Relaxed surfaces of Sr2Pd6As (Fm-3m)

Miller indices refer to the conventional cell with roughly a = 8.8 Å. A slab's termination, or an adsorbate's site, needn't be the most stable one. Unless it was free, the lattice is the bulk crystal's, which may come from another functional.

A (111) slab (2 As, 12 Pd and 4 Sr atoms), relaxed in RPBE:
18
Lattice="6.3829 0 0 -3.1915 5.5278 0 0 0 23.4778" pbc="T T F"
Sr 0 0 7.598
Pd 3.191 0.237 7.889
Pd 1.801 2.646 7.889
Pd 4.582 2.646 7.889
As 0 3.685 9.149
Pd 0 1.624 10.532
Sr 3.191 1.843 10.536
Pd -1.785 4.716 10.532
Pd 1.785 4.716 10.532
Pd 1.407 0.812 12.945
Pd 4.976 0.812 12.945
Sr 0 3.685 12.942
Pd 3.191 3.903 12.945
As 3.191 1.843 14.329
Pd -1.391 2.882 15.588
Pd 1.391 2.882 15.588
Pd 0 5.291 15.588
Sr 0 0 15.879

A (111) slab with H added as an adsorbate (2 As, 1 H, 12 Pd and 4 Sr atoms), relaxed in RPBE with the first 9 atoms held:
19
Lattice="6.3829 0 0 -3.1915 5.5278 0 0 0 23.4778" pbc="T T F"
Sr 0 0 6.348
Pd 3.191 0.237 6.639
Pd 1.801 2.646 6.639
Pd 4.582 2.646 6.639
As 0 3.685 7.899
Pd 0 1.624 9.282
Sr 3.191 1.843 9.286
Pd -1.785 4.716 9.282
Pd 1.785 4.716 9.282
Pd 1.401 0.807 11.695
Pd 4.982 0.807 11.695
Sr 0 3.683 11.715
Pd 3.191 3.907 11.697
As 3.191 1.839 13.052
Pd -1.411 2.865 14.377
Pd 1.411 2.865 14.377
Pd 0 5.309 14.374
Sr 3.191 5.522 14.563
H 0 3.68 15.306

A (111) slab with CO added as an adsorbate (2 As, 1 C, 1 O, 12 Pd and 4 Sr atoms), relaxed in RPBE with the first 9 atoms held:
20
Lattice="6.3829 0 0 -3.1915 5.5278 0 0 0 23.4778" pbc="T T F"
Sr 0 0 6.348
Pd 3.191 0.237 6.639
Pd 1.801 2.646 6.639
Pd 4.582 2.646 6.639
As 0 3.685 7.899
Pd 0 1.624 9.282
Sr 3.191 1.843 9.286
Pd -1.785 4.716 9.282
Pd 1.785 4.716 9.282
Sr 0.001 3.686 11.641
Pd 1.403 0.807 11.713
Pd 4.999 0.8 11.702
Pd 3.195 3.911 11.713
As 3.211 1.832 13.039
Pd 1.392 2.884 14.332
Pd -1.36 2.883 14.353
Pd 0.017 5.267 14.353
Sr -3.176 5.521 14.54
C 0.026 3.672 15.743
O 0.036 3.665 16.936
